Relaxed point defects in Ga3SbAs2 (Cmc21)

Each is one defect in a periodic cell, named by the atoms that it adds and removes. Nearby atoms may have rearranged, and its site needn't be the most stable one. Unless it was free, the lattice is the bulk crystal's, which may come from another functional.

Ga in place of one Sb atom (As32Ga49Sb15, charge -2), relaxed in r2SCAN:
96
Lattice="6.1558 -10.6731 -6.7605 6.1558 10.6731 -6.7605 4.1039 0 13.5209" pbc="T T T"
As 10.284 -1.157 -10.955
Ga 10.247 1.138 -10.101
As 8.21 -2.252 -7.605
As 12.304 -2.256 -7.619
As 10.255 1.15 -7.585
Sb 8.148 4.732 -7.626
Ga 8.225 -4.593 -6.871
Ga 6.158 -8.434 -6.695
Ga 10.278 -1.162 -6.722
Ga 6.166 -1.148 -6.72
Ga 12.312 2.238 -6.697
Ga 8.216 2.263 -6.681
Ga 6.151 6.131 -6.644
Sb 4.098 -4.702 -4.264
Sb 8.205 -4.707 -4.262
Ga 6.163 5.976 -4.261
As 6.148 -8.422 -4.21
As 10.26 -1.156 -4.205
As 6.154 -1.142 -4.203
As 4.092 2.288 -4.195
As 8.216 2.282 -4.198
As 12.303 2.259 -4.21
Sb 10.22 5.943 -4.242
Ga 4.293 4.684 -3.567
Ga 8.019 4.674 -3.571
Ga 6.149 -6.083 -3.48
Ga 10.263 -6.079 -3.478
Ga 6.152 1.18 -3.359
Ga 6.144 8.216 -3.376
Ga 4.102 -2.235 -3.314
Ga 8.203 -2.239 -3.319
Ga 12.309 -2.245 -3.309
Ga 10.24 1.153 -3.342
Ga 14.354 1.156 -3.337
Sb 6.138 -5.962 -0.874
Sb 10.263 -5.967 -0.871
Sb 4.104 4.71 -0.928
Sb 8.202 4.706 -0.934
Sb 12.299 4.711 -0.881
As 8.208 -9.528 -0.827
As 4.092 -2.253 -0.829
As 12.315 -2.259 -0.824
As 8.203 -2.248 -0.834
As 2.058 1.152 -0.823
As 6.158 1.159 -0.833
As 10.257 1.154 -0.825
As 14.36 1.15 -0.823
Ga 4.074 -4.596 -0.083
Ga 8.203 -4.588 -0.104
Ga 12.33 -4.602 -0.08
Ga 6.156 6.083 -0.113
Ga 10.232 6.085 -0.108
Ga 10.267 -1.151 0.044
Ga 6.148 -1.144 0.039
Ga 8.183 9.505 0.032
Ga 2.031 -1.154 0.059
Ga 14.379 -1.156 0.059
Ga 12.311 2.243 0.07
Ga 4.108 2.271 0.06
Ga 8.21 2.269 0.066
Sb 8.209 -4.707 2.501
Sb 12.352 -4.726 2.521
As 4.097 2.258 2.549
Sb 6.16 5.967 2.495
Sb 10.255 5.973 2.497
As 8.201 9.528 2.548
As 10.255 -8.416 2.555
As 2.016 -1.163 2.565
As 6.148 -1.149 2.555
As 10.26 -1.146 2.557
As 8.201 2.26 2.554
As 12.303 2.263 2.553
Ga 6.138 -6.066 3.268
Ga 10.279 -6.067 3.268
Ga 8.204 4.593 3.306
Ga 12.305 4.597 3.301
Ga 4.08 -2.249 3.415
Ga 8.204 -2.235 3.434
Ga 12.323 -2.246 3.418
Ga 2.045 1.133 3.415
Ga 6.147 1.156 3.424
Ga 10.25 1.156 3.43
Ga 10.255 8.443 3.448
Sb 10.26 -5.967 5.879
As 4.095 -2.249 5.91
As 8.206 -2.247 5.921
As 6.162 1.157 5.936
As 10.261 1.158 5.943
Sb 8.257 4.731 5.9
As 10.254 8.41 5.915
Ga 8.206 -4.587 6.652
Ga 6.15 -1.151 6.797
Ga 4.104 2.236 6.829
Ga 8.213 2.266 6.845
As 6.153 -1.148 9.31
Ga 6.165 1.162 10.181
